Relaxed point defects in Nb5Co (Cmmm)

Each is one defect in a periodic cell, named by the atoms that it adds and removes. Nearby atoms may have rearranged, and its site needn't be the most stable one. Unless it was free, the lattice is the bulk crystal's, which may come from another functional.

One Nb vacancy (Co9Nb44, net moment 8.6 μB), relaxed in r2SCAN:
53
Lattice="-6.8676 -6.7155 0 6.8676 -6.7155 0 0 0 9.7485" pbc="T T T"
Nb 0 -8.93 0.034
Nb 0 -4.554 0.004
Nb 0 -13.355 0.1
Nb -4.647 -4.57 0.071
Nb 4.647 -4.57 0.071
Nb -2.288 -8.906 1.625
Nb 2.288 -8.906 1.625
Co -4.565 -6.731 1.625
Co 0 -6.726 1.625
Co 4.565 -6.731 1.625
Nb -2.313 -4.517 1.625
Nb 2.313 -4.517 1.625
Nb 0 -2.176 1.625
Nb 0 -13.355 3.15
Nb 0 -8.93 3.216
Nb -4.647 -4.57 3.178
Nb 0 -4.554 3.246
Nb 4.647 -4.57 3.178
Nb -4.575 -8.88 3.258
Nb 4.575 -8.88 3.258
Nb -2.278 -6.715 3.259
Nb 2.278 -6.715 3.259
Co -4.581 -6.713 4.837
Co 4.581 -6.713 4.837
Nb 0 -11.253 4.889
Nb -2.266 -8.944 4.859
Nb 2.266 -8.944 4.859
Co 0 -6.72 4.86
Nb -2.29 -4.513 4.874
Nb 2.29 -4.513 4.874
Nb 0 -2.191 4.861
Nb -4.564 -8.863 6.499
Nb 0 -8.866 6.499
Nb 4.564 -8.863 6.499
Nb -2.29 -6.729 6.499
Nb 2.29 -6.729 6.499
Nb -4.565 -4.579 6.499
Nb 4.565 -4.579 6.499
Nb 0 -4.547 6.499
Nb 0 -0.033 6.499
Nb 0 -11.253 8.109
Nb -2.266 -8.944 8.139
Nb 2.266 -8.944 8.139
Co 0 -6.72 8.138
Nb -2.29 -4.513 8.124
Nb 2.29 -4.513 8.124
Nb 0 -2.191 8.137
Co -4.581 -6.713 8.161
Co 4.581 -6.713 8.161
Nb -4.575 -8.88 9.74
Nb 4.575 -8.88 9.74
Nb -2.278 -6.715 9.739
Nb 2.278 -6.715 9.739

One Co vacancy (Co8Nb45, net moment 7.2 μB), relaxed in r2SCAN:
53
Lattice="-6.8676 -6.7155 0 6.8676 -6.7155 0 0 0 9.7485" pbc="T T T"
Nb -4.578 -8.795 0.018
Nb -6.843 -6.715 0.004
Nb -2.314 -6.715 0.004
Nb 2.289 -6.715 0.007
Nb -4.578 -4.636 0.018
Nb -0.034 -11.215 1.625
Nb 2.289 -8.951 1.625
Nb -2.255 -8.931 1.625
Co 0.001 -6.715 1.625
Co 4.577 -6.715 1.625
Nb -2.255 -4.5 1.625
Nb 2.289 -4.48 1.625
Nb -0.034 -2.216 1.625
Nb -4.578 -8.795 3.232
Nb -6.843 -6.715 3.245
Nb -2.314 -6.715 3.245
Nb 2.289 -6.715 3.243
Nb -4.578 -4.636 3.232
Nb 0.011 -8.863 3.256
Nb 4.567 -8.863 3.256
Nb 0.011 -4.568 3.256
Nb 4.567 -4.568 3.256
Nb 0.01 -11.234 4.867
Nb -2.299 -8.912 4.867
Nb 2.289 -8.92 4.872
Co -4.578 -6.715 4.924
Co 0.003 -6.715 4.871
Co 4.576 -6.715 4.871
Nb -2.299 -4.519 4.867
Nb 2.289 -4.511 4.872
Nb 0.01 -2.197 4.867
Nb -4.578 -8.887 6.499
Nb -0.001 -8.871 6.499
Nb 4.58 -8.871 6.499
Nb -2.281 -6.715 6.499
Nb 2.289 -6.715 6.499
Nb 6.86 -6.715 6.499
Nb -0.001 -4.56 6.499
Nb 4.58 -4.56 6.499
Nb -4.578 -4.543 6.499
Nb 0.01 -11.234 8.131
Nb -2.299 -8.912 8.131
Nb 2.289 -8.92 8.126
Co -4.578 -6.715 8.074
Co 0.003 -6.715 8.127
Co 4.576 -6.715 8.127
Nb -2.299 -4.519 8.131
Nb 2.289 -4.511 8.126
Nb 0.01 -2.197 8.131
Nb 0.011 -8.863 9.742
Nb 4.567 -8.863 9.742
Nb 0.011 -4.568 9.742
Nb 4.567 -4.568 9.742

Cu in place of one Nb atom (Co9CuNb44, net moment 8.2 μB), relaxed in r2SCAN:
54
Lattice="-6.8676 -6.7155 0 6.8676 -6.7155 0 0 0 9.7485" pbc="T T T"
Nb 0 -8.895 0
Nb -4.618 -8.794 0
Nb 4.618 -8.794 0
Nb -2.266 -6.715 0
Nb 2.266 -6.715 0
Nb -4.618 -4.637 0
Nb 4.618 -4.637 0
Nb 0 -4.536 0
Cu 0 0 0
Nb 0 -11.239 1.613
Nb -2.296 -8.929 1.615
Nb 2.296 -8.929 1.615
Co 0 -6.715 1.618
Nb -2.296 -4.502 1.615
Nb 2.296 -4.502 1.615
Nb 0 -2.192 1.613
Co -4.586 -6.715 1.704
Co 4.586 -6.715 1.704
Nb -4.597 -8.889 3.249
Nb 4.597 -8.889 3.249
Nb -2.326 -6.715 3.243
Nb 2.326 -6.715 3.243
Nb -4.597 -4.542 3.249
Nb 4.597 -4.542 3.249
Nb 0 0 3.233
Nb 0 -8.836 3.26
Nb 0 -4.595 3.26
Nb 0 -11.222 4.874
Nb -2.296 -8.904 4.874
Nb 2.296 -8.904 4.874
Co -4.598 -6.715 4.874
Co 0 -6.715 4.874
Co 4.598 -6.715 4.874
Nb -2.296 -4.527 4.874
Nb 2.296 -4.527 4.874
Nb 0 -2.209 4.874
Nb -4.597 -8.889 6.5
Nb 4.597 -8.889 6.5
Nb 0 -8.836 6.488
Nb -2.326 -6.715 6.506
Nb 2.326 -6.715 6.506
Nb 0 -4.595 6.488
Nb -4.597 -4.542 6.5
Nb 4.597 -4.542 6.5
Nb 0 0 6.515
Co -4.586 -6.715 8.045
Co 4.586 -6.715 8.045
Nb 0 -11.239 8.135
Nb -2.296 -8.929 8.134
Nb 2.296 -8.929 8.134
Co 0 -6.715 8.13
Nb -2.296 -4.502 8.134
Nb 2.296 -4.502 8.134
Nb 0 -2.192 8.135

Cu in place of one Co atom (Co8CuNb45, net moment 6.7 μB), relaxed in r2SCAN:
54
Lattice="-6.8676 -6.7155 0 6.8676 -6.7155 0 0 0 9.7485" pbc="T T T"
Nb 0.001 -8.871 0.005
Nb 4.578 -8.871 0.005
Nb 2.289 -6.715 0.007
Nb 0.001 -4.56 0.005
Nb 4.578 -4.56 0.005
Nb 0.011 -11.239 1.625
Nb -2.3 -8.907 1.625
Nb 2.289 -8.927 1.625
Cu -4.578 -6.715 1.625
Co -0.001 -6.715 1.625
Co 4.58 -6.715 1.625
Nb -2.3 -4.524 1.625
Nb 2.289 -4.504 1.625
Nb 0.011 -2.192 1.625
Nb 0.001 -8.871 3.245
Nb 4.578 -8.871 3.245
Nb 2.289 -6.715 3.242
Nb 0.001 -4.56 3.245
Nb 4.578 -4.56 3.245
Nb -4.578 -8.882 3.281
Nb -2.278 -6.715 3.272
Nb 6.857 -6.715 3.272
Nb -4.578 -4.549 3.281
Nb -0.001 -11.223 4.874
Nb -2.289 -8.923 4.874
Nb 2.289 -8.91 4.877
Co -4.578 -6.715 4.903
Co 0.004 -6.715 4.867
Co 4.575 -6.715 4.867
Nb -2.289 -4.508 4.874
Nb 2.289 -4.521 4.877
Nb -0.001 -2.208 4.874
Nb -4.578 -8.876 6.499
Nb -0.004 -8.862 6.499
Nb 4.582 -8.862 6.499
Nb -2.29 -6.715 6.499
Nb 2.289 -6.715 6.499
Nb -4.578 -4.555 6.499
Nb -0.004 -4.569 6.499
Nb 4.582 -4.569 6.499
Nb 0 0 6.499
Nb -0.001 -11.223 8.124
Nb -2.289 -8.923 8.124
Nb 2.289 -8.91 8.121
Co -4.578 -6.715 8.095
Co 0.004 -6.715 8.131
Co 4.575 -6.715 8.131
Nb -2.289 -4.508 8.124
Nb 2.289 -4.521 8.121
Nb -0.001 -2.208 8.124
Nb -4.578 -8.882 9.717
Nb -2.278 -6.715 9.725
Nb 6.857 -6.715 9.725
Nb -4.578 -4.549 9.717

One interstitial H atom (Co2HNb10), relaxed in r2SCAN with the lattice free:
13
Lattice="9.0912 0.0017 0 13.6368 0.0025 3.2824 2.2715 -6.7568 0" pbc="T T T"
Nb 4.573 -4.584 0.003
Nb 9.117 -4.606 0.003
Nb 2.291 -2.213 0.003
Nb 6.838 -2.19 0.003
Nb 4.613 -0.025 0.003
H 6.842 -0.019 0.003
Nb 9.071 -0.014 0.003
Co 11.387 -0.018 1.423
Nb 11.389 -4.573 1.643
Nb 15.935 -4.572 1.646
Nb 9.112 -2.221 1.646
Nb 13.657 -2.221 1.643
Co 15.933 -0.017 1.865
